Relaxed point defects in La2Hf2O5S2 (I4/mmm)

Each is one defect in a periodic cell, named by the atoms that it adds and removes. Nearby atoms may have rearranged, and its site needn't be the most stable one. Unless it was free, the lattice is the bulk crystal's, which may come from another functional.

One interstitial O atom (Hf36La36O91S36, charge -2), relaxed in r2SCAN:
199
Lattice="10.0692 -2.0138 -12.0481 -2.0138 10.0692 -12.0481 10.0692 6.0415 12.0481" pbc="T T T"
Hf 8.047 8.057 -22.166
S 8.045 8.05 -19.198
S 6.047 6.053 -16.94
S 10.079 6.053 -16.949
S 10.084 10.066 -16.936
La 8.052 4.033 -16.137
La 4.026 8.055 -16.128
La 8.071 8.061 -16.129
La 12.146 8.088 -16.078
O 14.067 12.126 -14.588
O 8.056 2.016 -14.486
O 6.045 4.027 -14.485
O 10.065 4.029 -14.492
O 4.024 6.048 -14.482
O 8.059 6.046 -14.489
O 12.087 6.031 -14.48
O 2.007 8.062 -14.484
O 6.043 8.059 -14.486
O 10.078 8.06 -14.477
O 4.028 10.073 -14.487
O 8.06 10.071 -14.493
O 12.113 10.103 -14.415
Hf 10.066 2.018 -13.98
Hf 6.041 6.041 -13.984
Hf 10.076 6.046 -13.979
Hf 2.01 10.074 -13.977
Hf 6.05 10.071 -13.978
Hf 10.095 10.075 -13.972
Hf 14.095 10.07 -13.607
O 6.043 6.042 -12.051
O 10.076 -1.997 -12.048
O 10.07 2.017 -12.049
O 10.062 6.03 -12.049
O 13.658 8.923 -12.048
O 2.011 10.076 -12.047
O 6.048 10.072 -12.048
O 10.032 10.096 -12.048
O 14.532 11.219 -12.049
Hf 14.096 10.072 -10.489
Hf 6.042 2.006 -10.12
Hf 10.071 2.017 -10.118
Hf 2.003 6.045 -10.121
Hf 6.044 6.042 -10.121
Hf 10.079 6.049 -10.119
Hf 14.103 6.063 -10.134
Hf 2.013 10.075 -10.115
Hf 6.052 10.072 -10.115
Hf 10.095 10.079 -10.125
O 16.08 10.042 -9.68
O 12.114 10.108 -9.682
O 10.072 0.005 -9.606
O 8.055 2.018 -9.608
O 12.081 2.018 -9.611
O 6.043 4.026 -9.609
O 10.066 4.03 -9.608
O 14.095 4.034 -9.584
O 4.026 6.043 -9.612
O 8.058 6.045 -9.61
O 12.087 6.037 -9.622
O 2.011 8.057 -9.614
O 6.046 8.054 -9.614
O 10.08 8.063 -9.621
O -0.004 10.071 -9.609
O 4.03 10.069 -9.615
O 8.063 10.071 -9.606
O 6.049 12.087 -9.615
O 10.067 12.094 -9.614
O 18.115 12.085 -9.621
O 16.106 14.114 -9.616
O 14.126 8.019 -9.51
O 14.07 12.131 -9.508
La 8.051 -0.005 -7.965
La 12.084 0.001 -7.96
La 4.025 4.03 -7.972
La 8.064 4.034 -7.97
La 12.09 4.042 -7.963
La -0.016 8.056 -7.97
La 4.029 8.061 -7.971
La 8.074 8.064 -7.969
La 12.145 8.093 -8.018
La 16.059 8.086 -8.003
La 4.031 12.088 -7.963
La 8.065 12.083 -7.97
La 12.134 12.061 -8.003
La 16.046 12.056 -8.017
S 14.09 2.013 -7.154
S 2.01 6.043 -7.153
S 6.045 6.04 -7.154
S 10.079 6.055 -7.156
S 2.007 10.063 -7.157
S 6.05 10.063 -7.162
S 10.083 10.072 -7.16
S 18.108 10.08 -7.161
S 6.041 2.026 -7.139
S 10.069 2.015 -7.143
S 14.09 6.026 -7.117
S 10.071 14.097 -7.142
S 14.098 14.125 -7.105
S 14.096 10.076 -7.045
S 4.027 12.081 -5.003
S 4.021 0.006 -4.894
S 8.059 0.005 -4.898
S -0.002 4.033 -4.906
S 4.026 4.022 -4.911
S 8.055 4.025 -4.907
S 12.08 4.023 -4.897
S 16.116 4.049 -4.933
S 4.024 8.032 -4.944
S 8.051 8.059 -4.908
S 12.075 8.056 -4.896
S 16.115 8.063 -4.894
S 8.038 12.087 -4.89
S 12.073 12.096 -4.888
La 2.002 2.014 -4.079
La 6.043 2.016 -4.077
La 10.084 2.012 -4.077
La 10.069 6.043 -4.094
La 14.099 6.034 -4.088
La 18.115 6.033 -4.087
La 2.016 6.054 -4.086
La 6.036 6.051 -4.086
La 10.056 10.073 -4.085
La 14.091 10.071 -4.084
La 10.047 14.094 -4.078
La 14.147 1.989 -4.046
La 5.989 10.095 -4.049
La 5.977 14.066 -4.03
O 4.026 6.042 -2.47
O 16.111 6.041 -2.465
O 4.055 10.026 -2.54
O 2.009 0.002 -2.438
O 0.001 2.018 -2.441
O 4.024 2.021 -2.44
O 8.055 2.016 -2.439
O 12.076 2.019 -2.434
O 2.013 4.03 -2.442
O 6.04 4.027 -2.441
O 10.066 4.028 -2.443
O 14.09 4.048 -2.437
O 18.119 4.039 -2.427
O 8.059 6.039 -2.446
O 12.07 6.045 -2.443
O 6.044 8.034 -2.444
O 10.065 8.054 -2.444
O 14.094 8.054 -2.434
O 8.055 10.064 -2.437
O 12.073 10.071 -2.436
O 6.009 12.049 -2.368
O 10.059 12.086 -2.445
O 8.042 14.095 -2.426
Hf 4.025 4.04 -1.929
Hf 8.056 4.031 -1.93
Hf 12.085 4.031 -1.932
Hf 16.103 4.012 -1.915
Hf 16.108 8.046 -1.936
Hf 4.032 8.072 -1.915
Hf 8.051 8.055 -1.933
Hf 12.079 8.056 -1.936
Hf 8.025 12.078 -1.925
Hf 12.07 12.085 -1.936
O 4.024 4.041 0.001
O 8.057 4.033 0
O 12.079 4.038 0
O 16.061 4.168 0.001
O 4.077 7.92 -0.001
O 16.111 8.047 -0.002
O 8.058 8.053 -0.002
O 12.078 8.056 -0.002
O 8.09 12.06 -0.001
O 12.074 12.085 -0.003
Hf 4.028 4.043 1.935
Hf 8.057 4.033 1.934
Hf 12.086 4.033 1.931
Hf 16.105 4.016 1.915
Hf 8.052 8.059 1.93
Hf 12.08 8.058 1.928
Hf 8.027 12.083 1.923
O 4.023 2.02 2.436
O 6.043 4.034 2.433
O 10.072 4.035 2.441
O 14.092 4.053 2.441
O 8.066 6.045 2.44
O 12.078 6.05 2.445
O 6.047 8.042 2.437
O 10.071 8.061 2.442
O 14.096 8.06 2.44
O 8.06 10.07 2.434
O 12.082 10.072 2.438
O 10.063 12.087 2.443
O 16.11 6.046 2.469
La 10.068 6.043 4.09
La 14.099 6.036 4.085
La 6.038 6.053 4.087
La 10.052 10.077 4.076
S 8.063 4.032 4.893
S 8.056 8.065 4.896
S 12.081 8.062 4.906
S 10.057 6.035 7.155
Hf 10.058 6.04 10.119
